Relaxed surfaces of Y6N5 (C2/m)

Miller indices refer to the conventional cell with roughly a = 6.1 Å, b = 10.5 Å, c = 6.1 Å, beta = 109.7°. A slab's termination, or an adsorbate's site, needn't be the most stable one. Unless it was free, the lattice is the bulk crystal's, which may come from another functional.

A (131) slab with N2Y12 beyond the crystal's formula (42 N and 60 Y atoms), relaxed in r2SCAN:
102
Lattice="10.443 0 0 -3.5217 13.9209 0 0 0 25.2929" pbc="T T F"
Y 2.001 1.716 7.512
Y 5.279 8.513 7.619
Y -1.859 8.819 7.613
Y 1.513 12.216 7.725
N 3.484 0.023 7.769
Y 8.641 1.861 7.803
N 3.479 3.454 7.814
Y 1.926 5.209 7.806
Y 8.522 5.293 7.791
N 3.488 6.942 7.809
N 6.958 6.985 7.824
Y 1.751 8.685 7.834
N 6.914 10.367 7.803
N -0.07 10.47 7.812
Y 5.264 11.986 7.797
Y 5.192 1.834 7.865
N 6.991 3.511 7.856
Y 5.214 5.209 7.878
Y -1.74 12.138 7.851
N 5.213 1.743 10.144
N 8.732 1.76 10.076
N 1.739 5.233 10.147
N 8.702 5.248 10.132
N 1.718 8.706 10.107
Y 0.021 10.455 10.117
N 5.2 12.139 10.116
N -1.792 12.173 10.133
N 1.678 12.175 10.124
Y 6.976 0.009 10.202
Y -0.077 3.545 10.248
Y 6.955 3.463 10.173
N 5.22 5.222 10.186
Y 3.432 6.951 10.212
Y 6.951 10.521 10.238
Y -0.006 13.869 10.208
Y 6.87 13.904 10.187
Y 3.54 3.53 10.256
Y 6.952 6.84 10.266
Y 0.046 6.93 10.269
Y 3.377 10.503 10.253
Y 5.177 12.167 12.538
N 6.953 0.01 12.601
Y 8.779 1.649 12.603
Y 5.139 1.673 12.608
N -0.013 3.484 12.613
Y 1.727 5.196 12.562
N -0.033 6.959 12.636
N 3.436 10.441 12.62
Y 1.787 12.24 12.556
Y -1.842 12.253 12.632
N 6.921 13.917 12.61
N 3.493 0.002 12.657
Y 1.733 1.765 12.731
N 3.474 3.476 12.68
Y 5.125 5.311 12.689
Y 8.764 5.287 12.685
N 3.461 6.965 12.682
N 6.951 6.951 12.691
Y -1.848 8.642 12.737
Y 1.781 8.629 12.661
N 6.946 10.441 12.673
Y 5.205 8.715 12.755
Y 3.415 0.03 15.024
Y 6.951 0.121 15.026
Y -0.079 3.43 15.037
Y 3.537 3.416 15.045
Y 7.005 10.379 15.04
Y 0.028 0.01 15.081
N 1.721 1.727 15.146
N 8.684 1.739 15.107
Y 6.948 3.497 15.119
N 8.691 5.218 15.149
Y -0.055 7.012 15.085
Y 3.512 6.977 15.106
Y 6.927 6.951 15.09
Y 3.431 10.361 15.055
N 5.202 1.713 15.161
N 5.171 5.201 15.217
N -1.739 8.706 15.169
N 1.731 8.709 15.16
N 5.182 8.742 15.177
Y -0.082 10.427 15.176
N -1.779 12.175 15.186
Y 8.689 1.752 17.414
N 6.913 3.45 17.437
Y 8.711 5.127 17.428
Y 1.679 8.743 17.442
N 10.415 0.019 17.484
Y 5.381 1.667 17.502
Y 1.534 1.752 17.487
N -0.018 3.506 17.479
Y 5.263 5.099 17.49
N -0.023 6.937 17.524
Y 5.118 8.896 17.496
N 0.009 10.412 17.481
N 3.468 10.514 17.49
Y -1.812 12.197 17.459
N 3.424 13.897 17.469
Y -1.574 8.665 17.568
Y 1.798 12.062 17.68
Y 5.103 12.368 17.673
Y 1.46 5.244 17.781

A (131) slab with N added as an adsorbate (16 N and 18 Y atoms), relaxed in RPBE with the first 22 atoms held:
34
Lattice="7.8454 0 0 3.1534 9.4384 0 0 0 20.4314" pbc="T T F"
Y 5.549 0.81 6.394
Y 7.177 5.437 6.533
N 7.807 0.019 6.559
N 3.174 1.565 6.573
Y 8.598 2.349 6.606
N 6.274 3.124 6.572
Y 3.901 3.791 6.58
N 9.368 4.715 6.605
Y 10.107 7.159 6.564
N 7.891 7.895 6.559
Y 5.599 8.783 6.555
Y 1.607 4.73 8.93
N 5.511 8.67 8.941
Y 3.222 9.403 8.926
Y 3.075 1.608 9.005
N 0.786 2.341 8.99
Y 6.32 3.23 8.968
N 3.941 3.909 8.972
N 7.071 5.506 8.966
Y 4.69 6.282 9.002
N 10.201 7.103 8.959
Y 7.822 7.781 8.963
N 7.816 0.009 11.334
N 3.174 1.556 11.344
N 6.286 3.126 11.343
N 9.413 4.724 11.342
N 4.72 6.295 11.282
Y 10.201 7.092 11.336
N 7.859 7.885 11.333
Y 5.52 8.657 11.347
Y 8.607 2.363 11.354
Y 3.922 3.928 11.351
Y 7.091 5.5 11.369
Y 5.505 0.784 11.522

A (131) slab (15 N and 18 Y atoms), relaxed in RPBE with the first 22 atoms held:
33
Lattice="7.8454 0 0 3.1534 9.4384 0 0 0 20.4314" pbc="T T F"
Y 5.549 0.81 6.394
Y 7.177 5.437 6.533
N 7.807 0.019 6.559
N 3.174 1.565 6.573
Y 8.598 2.349 6.606
N 6.274 3.124 6.572
Y 3.901 3.791 6.58
N 9.368 4.715 6.605
Y 10.107 7.159 6.564
N 7.891 7.895 6.559
Y 5.599 8.783 6.555
Y 1.607 4.73 8.93
N 5.511 8.67 8.941
Y 3.222 9.403 8.926
Y 3.075 1.608 9.005
N 0.786 2.341 8.99
Y 6.32 3.23 8.968
N 3.941 3.909 8.972
N 7.071 5.506 8.966
Y 4.69 6.282 9.002
N 10.201 7.103 8.959
Y 7.822 7.781 8.963
N 4.774 6.297 11.324
Y 10.242 7.219 11.349
Y 5.544 8.663 11.325
N 7.815 0.008 11.355
N 3.177 1.555 11.371
Y 8.546 2.229 11.375
N 6.249 3.115 11.371
Y 4.037 3.851 11.366
Y 6.965 5.577 11.396
N 7.869 7.886 11.358
Y 5.443 0.764 11.535

A (10-1) slab with N added as an adsorbate (16 N and 18 Y atoms), relaxed in RPBE with the first 21 atoms held:
34
Lattice="7.0135 0 0 0 10.5262 0 0 0 20.5055" pbc="T T F"
Y 3.48 0 6.413
Y 0.012 0 6.644
N 1.787 1.722 6.594
N 5.252 1.788 6.591
Y 3.566 3.405 6.611
Y 6.935 3.429 6.574
N 5.302 5.263 6.638
Y 3.566 7.122 6.611
Y 6.935 7.097 6.574
N 5.252 8.738 6.591
N 1.787 8.805 6.594
Y 5.261 5.263 8.93
N 0 0 9.003
Y 1.714 1.793 8.972
Y 5.299 1.793 9.034
N 0 3.475 9.003
N 3.507 3.481 9.003
N 3.507 7.045 9.003
N 0 7.051 9.003
Y 1.714 8.733 8.972
Y 5.299 8.733 9.034
Y 1.756 5.263 9.053
N 1.737 5.263 11.319
Y 0.022 0 11.376
N 1.783 1.723 11.376
N 5.244 1.747 11.375
Y 3.518 3.497 11.374
Y 7 3.527 11.401
N 5.286 5.263 11.382
Y 3.518 7.029 11.374
Y 7 6.999 11.401
N 1.783 8.804 11.376
N 5.244 8.779 11.375
Y 3.491 0 11.585

A (10-1) slab (15 N and 18 Y atoms), relaxed in RPBE with the first 21 atoms held:
33
Lattice="7.0135 0 0 0 10.5262 0 0 0 20.5055" pbc="T T F"
Y 3.48 0 6.413
Y 0.012 0 6.644
N 1.787 1.722 6.594
N 5.252 1.788 6.591
Y 3.566 3.405 6.611
Y 6.935 3.429 6.574
N 5.302 5.263 6.638
Y 3.566 7.122 6.611
Y 6.935 7.097 6.574
N 5.252 8.738 6.591
N 1.787 8.805 6.594
Y 5.261 5.263 8.93
N 0 0 9.003
Y 1.714 1.793 8.972
Y 5.299 1.793 9.034
N 0 3.475 9.003
N 3.507 3.481 9.003
N 3.507 7.045 9.003
N 0 7.051 9.003
Y 1.714 8.733 8.972
Y 5.299 8.733 9.034
Y 1.752 5.263 9.072
Y 7 0 11.36
N 5.227 1.721 11.406
N 1.76 1.788 11.411
Y 0.078 3.429 11.429
Y 3.445 3.406 11.391
N 1.718 5.263 11.362
Y 0.078 7.097 11.429
Y 3.445 7.12 11.391
N 1.76 8.738 11.411
N 5.227 8.805 11.406
Y 3.534 0 11.581

A (13-1) slab (20 N and 24 Y atoms), relaxed in r2SCAN:
44
Lattice="6.9493 0 0 1.7351 9.0481 0 0 0 26.5711" pbc="T T F"
Y 3.545 4.014 7.819
Y 6.923 3.951 7.846
Y 5.198 0.969 7.879
N 1.761 4.801 8.971
N 5.226 4.887 9.029
N 3.635 2.111 9.091
N 6.818 2.087 9.083
N 6.948 8.325 9.226
Y 6.957 6.249 10.2
Y 1.795 2.902 10.377
Y 6.898 0.099 10.523
Y 5.201 3.033 10.535
Y 3.472 5.925 10.507
Y 3.551 0.059 10.573
N 1.736 7.026 11.817
N 5.225 7.01 11.782
N 1.738 1.043 11.856
N 5.218 0.995 11.914
N 3.459 4.069 11.879
Y 3.456 2.115 13.235
Y 6.998 7.944 13.231
Y 3.436 8.006 13.219
Y 6.966 1.914 13.336
Y 5.159 5.133 13.34
Y 1.772 5.07 13.352
N 1.735 2.986 14.715
N 5.205 3.033 14.657
N 1.749 9.008 14.692
N 3.473 6.051 14.754
N 6.933 6.066 14.789
Y 5.221 0.996 16.036
Y 3.525 3.93 16.048
Y 6.871 3.97 15.998
Y 1.736 7.151 16.064
Y 1.678 1.127 16.194
Y 5.2 6.828 16.371
N 5.21 4.751 17.345
N 3.605 1.941 17.488
N 6.787 1.917 17.48
N 6.932 8.19 17.542
N 3.447 8.276 17.6
Y 3.5 0.078 18.725
Y 5.224 3.06 18.692
Y 6.877 0.015 18.752

A (31-2) slab (30 N and 36 Y atoms), relaxed in r2SCAN:
66
Lattice="7.7733 0 0 2.3374 12.3125 0 0 0 26.1461" pbc="T T F"
Y 7.987 12.005 7.704
N 8.097 9.803 8.002
Y 7.993 7.328 8.081
Y 7.854 2.657 8.338
N 8.03 4.961 8.333
N 10.088 12.254 8.527
Y 2.381 9.82 8.679
Y 2.439 4.915 8.775
N 2.334 7.374 8.845
N 2.227 2.522 9.148
Y 2.249 0.215 9.179
Y 4.562 7.323 9.594
N 4.654 0.068 9.786
N 4.572 5.029 9.804
Y 4.577 2.577 9.858
Y 7.048 9.947 10.076
N 6.988 7.49 10.159
Y 6.875 5.056 10.315
N 6.967 2.635 10.488
Y 7.011 0.165 10.672
N 9.351 9.987 10.922
Y 1.576 7.608 11.089
Y 1.51 2.6 11.405
N 1.561 0.228 11.486
N 3.902 7.594 11.784
Y 3.861 10.074 11.799
Y 3.946 5.156 12.047
N 3.888 2.665 12.111
Y 3.802 0.211 12.224
N 6.237 10.108 12.437
Y 6.263 7.65 12.499
N 6.213 5.195 12.779
Y 6.236 2.836 12.904
Y 8.524 10.068 13.242
N 8.546 7.709 13.367
Y 8.497 5.254 13.647
N 0.75 2.796 13.709
Y 0.847 0.38 13.922
N 3.099 10.239 14.035
Y 3.04 7.748 14.099
Y 3.126 2.83 14.347
N 3.084 5.31 14.362
N 3.088 0.364 14.66
Y 5.476 10.304 14.741
Y 5.41 5.296 15.057
N 5.409 2.917 15.224
Y 5.412 0.426 15.474
N 7.793 10.269 15.658
Y 7.885 7.848 15.831
N 7.772 5.414 15.987
Y 7.712 2.957 16.071
N 2.414 7.875 16.342
Y 2.409 10.327 16.289
N 7.769 0.523 16.36
Y 2.425 5.581 16.552
Y 2.401 0.377 16.967
N 4.76 10.382 16.998
N 4.653 5.53 17.301
Y 4.548 7.988 17.371
Y 4.606 3.084 17.467
N 4.672 0.65 17.619
N 6.729 7.943 17.813
Y 6.906 10.247 17.808
N 6.663 3.101 18.144
Y 6.767 5.575 18.066
Y 6.773 0.899 18.442

A (110) slab (15 N and 18 Y atoms), relaxed in r2SCAN:
33
Lattice="6.024 0 0 -1.0149 5.9442 0 0 0 29.4222" pbc="T T F"
Y 0.296 5.06 7.738
N 3.024 0.383 8.322
Y 4.929 1.776 8.548
N 0.923 3.352 8.982
Y 2.967 4.589 9.395
N 0.045 0.034 9.577
Y 1.996 1.407 10.008
N 4.03 2.669 10.483
Y -0.044 4.177 10.934
N 2.032 5.412 11.419
Y 4.912 0.829 11.817
Y 3.086 3.588 12.653
N 4.994 4.924 13.045
Y 2.054 0.251 13.519
N 4.024 1.687 13.86
Y -0.043 3.042 14.364
N 2.005 4.403 14.711
Y 4.053 5.764 15.058
N 1.001 1.175 15.563
Y 2.971 2.611 15.903
N 5.04 3.882 16.377
Y 0.925 5.218 16.769
Y 0.113 2.032 17.605
N 1.978 3.394 18.003
Y 4.054 4.628 18.489
N 0.995 0.192 18.939
Y 3.029 1.455 19.414
N 4.98 2.828 19.845
Y 1.043 4.216 20.027
N 3.087 5.453 20.44
Y 0.096 1.086 20.874
N 2.001 2.478 21.101
Y 3.714 3.746 21.684

A (15-2) slab (30 N and 36 Y atoms), relaxed in r2SCAN:
66
Lattice="9.2129 0 0 1.993 11.3586 0 0 0 26.8386" pbc="T T F"
Y 3.964 2.34 7.857
Y 0.675 3.507 8.117
Y 3.319 5.658 8.625
N 5.091 0.755 8.883
N 2.071 1.845 8.954
N 8.235 2.881 9.351
N 4.499 3.94 9.437
Y 2.495 8.961 9.507
Y 8.414 10.349 9.692
N 1.458 4.901 9.751
Y 5.267 11.248 9.86
Y 9.327 1.074 10.187
Y 6.173 2.304 10.222
N 3.725 7.18 10.252
N 9.91 8.493 10.69
Y 2.665 3.231 10.798
N 6.683 9.63 10.956
N 3.314 10.472 11.046
Y 8.676 4.279 11.074
Y 5.163 5.419 11.319
N 7.252 0.356 11.378
Y 1.86 6.504 11.508
Y 7.997 7.803 11.899
N 0.672 2.518 12.044
Y 4.761 8.758 12.007
N 6.571 3.652 12.215
Y 10.503 9.944 12.418
N 3.342 4.734 12.588
Y 7.266 10.938 12.835
N 9.244 5.885 12.862
Y 1.892 0.676 13.035
N 5.938 6.958 13.086
Y 7.822 1.781 13.19
Y 4.693 2.97 13.648
Y 1.409 4.075 13.803
N 8.57 9.151 13.753
Y 7.242 5.171 14.003
N 5.263 10.225 13.977
N 9.173 0.016 14.25
Y 4.004 6.166 14.421
N 5.944 1.099 14.623
N 2.629 2.232 14.795
Y 9.746 7.351 14.832
Y 6.511 8.307 14.94
Y 3.434 9.606 15.331
N 5.263 4.394 15.46
Y 9.345 10.69 15.52
Y 3.839 0.471 15.764
N 1.981 5.637 15.792
N 7.825 6.479 15.883
Y 0.637 1.519 16.04
N 4.598 7.617 16.149
Y 6.342 2.447 16.616
N 1.57 8.93 16.586
Y 3.188 3.676 16.652
Y 9.24 4.861 16.979
Y 6.093 5.761 17.147
N 3.837 11.208 17.088
Y 2.8 7.148 17.331
N 8.016 0.811 17.402
N 4.28 1.869 17.487
N 1.231 2.906 17.885
N 7.424 3.995 17.956
Y 1.976 10.451 18.214
Y 2.627 1.244 18.721
Y 8.551 2.411 18.982

A (310) slab (30 N and 36 Y atoms), relaxed in r2SCAN:
66
Lattice="6.0302 0 0 1.0138 15.8996 0 0 0 27.9646" pbc="T T F"
Y 6.112 14.238 7.841
Y 2.185 0.16 8.184
Y 5.065 1.988 8.463
N 0.956 12.621 8.996
N 4.23 14.297 9.094
N 1.123 15.886 9.259
N 3.18 1.521 9.641
Y 4.906 8.625 9.625
Y 1.954 10.632 9.846
N 5.884 3.175 10.072
Y 5.077 12.289 10.189
Y 2.092 13.867 10.431
N 5.81 6.968 10.73
Y 5.234 15.602 10.823
N 3.109 8.678 10.925
Y 1.047 1.544 11.031
N 6.05 10.189 11.057
Y 3.999 3.017 11.365
Y 0.697 4.92 11.402
N 3.004 11.955 11.465
N 6.069 13.643 11.896
Y 3.95 6.702 11.998
Y 1.008 8.235 12.11
N 5.03 1.194 12.485
Y 4.117 10.04 12.551
N 1.984 2.867 12.694
Y 1.036 11.804 12.921
N 5 4.632 12.967
N 1.947 6.383 13.321
Y 4.067 13.353 13.343
N 4.952 8.041 13.688
Y 0.981 15.109 13.724
Y 3.01 0.982 13.928
Y 6.009 2.626 14.036
Y 3.022 4.399 14.24
N 5.081 11.467 14.276
Y 5.965 6.155 14.621
N 2.055 13.125 14.643
Y 2.967 7.703 15.044
N 5.033 14.876 14.998
N 1.005 0.741 15.271
Y 5.915 9.468 15.414
N 3.989 2.414 15.479
Y 2.994 11.273 15.855
Y 6.082 12.806 15.967
N 3.964 5.865 16.068
N 0.999 7.553 16.5
Y 5.02 0.591 16.599
Y 3.306 14.588 16.562
Y 1.941 2.064 16.934
N 3.983 9.318 16.908
N 0.894 10.83 17.04
Y 4.799 3.906 17.141
N 4.223 12.54 17.235
Y 1.911 5.641 17.533
Y 4.956 7.219 17.776
N 3.135 0.433 17.892
Y 2.049 8.876 18.118
N 5.839 2.087 18.323
Y 5.127 10.883 18.34
N 2.88 3.622 18.706
N 5.803 5.211 18.87
N 3.046 6.887 18.969
Y 3.954 1.621 19.501
Y 0.804 3.448 19.781
Y 3.921 5.27 20.124

A (26-1) slab (35 N and 42 Y atoms), relaxed in r2SCAN with the first 33 atoms held:
77
Lattice="10.443 0 0 1.7136 11.4014 0 0 0 27.1749" pbc="T T F"
Y 3.548 1.005 11.367
Y 10.359 1.051 11.361
N 1.714 8.225 11.693
N 8.677 8.225 11.691
Y 5.129 4.043 12.017
Y 8.762 3.998 12.023
Y 1.726 4.009 12.151
N 6.93 11.141 12.442
N 10.42 11.139 12.428
N 3.441 11.142 12.456
Y 10.421 6.871 12.734
Y 7.018 6.837 12.867
Y 3.386 6.882 12.861
N 3.47 2.655 13.193
N 10.433 2.655 13.192
Y 1.789 9.829 13.524
Y 8.599 9.874 13.518
Y 5.196 9.84 13.651
N 1.733 5.569 13.929
N 8.687 5.57 13.943
N 5.198 5.571 13.957
Y 1.735 1.3 14.234
Y 5.142 1.312 14.362
Y 8.775 1.266 14.368
N 3.46 8.486 14.692
N 6.94 8.486 14.694
Y 3.545 4.259 15.024
Y 10.355 4.304 15.018
Y 6.952 4.27 15.152
N 0 0 15.443
N 5.203 11.4 15.429
N 6.954 0.001 15.457
Y 5.204 7.132 15.734
Y 5.254 8.954 7.905
Y 5.233 0.73 8.538
Y 8.733 0.664 8.555
N 6.757 7.84 9.02
N 3.66 7.928 8.985
Y 6.98 3.492 9.268
N 5.385 10.726 9.359
N 8.672 11.007 9.528
N 11.925 10.949 9.653
Y 5.151 6.505 9.878
Y 1.858 6.634 9.935
Y 8.571 6.67 9.874
N 5.325 2.26 10.196
N 8.559 2.268 10.204
Y 3.302 9.734 10.375
Y 7.051 9.545 10.543
Y 10.418 9.59 10.666
N 7 5.189 10.839
N 10.429 5.412 11.047
N 3.407 5.388 11.078
Y 6.956 1.002 11.382
Y 8.556 7.171 15.879
Y 1.881 6.993 16.032
N 5.186 2.96 16.344
N 8.738 3.005 16.323
Y 3.345 10.092 16.478
Y 7.083 10.085 16.502
Y 10.423 10.118 16.515
N 3.685 5.82 16.73
N 6.928 5.716 16.901
N 10.215 6.01 17.015
Y 10.406 1.523 17.311
Y 6.944 1.59 17.266
Y 3.542 1.229 17.513
N 1.609 8.816 17.697
N 8.818 8.881 17.696
Y 8.661 4.642 17.929
Y 5.103 4.678 17.889
N 1.552 0.196 18.215
N 5.431 0.168 18.229
N 8.769 0.149 18.352
Y 10.405 7.585 18.632
Y 1.787 10.409 19.32
Y 8.675 10.474 19.334
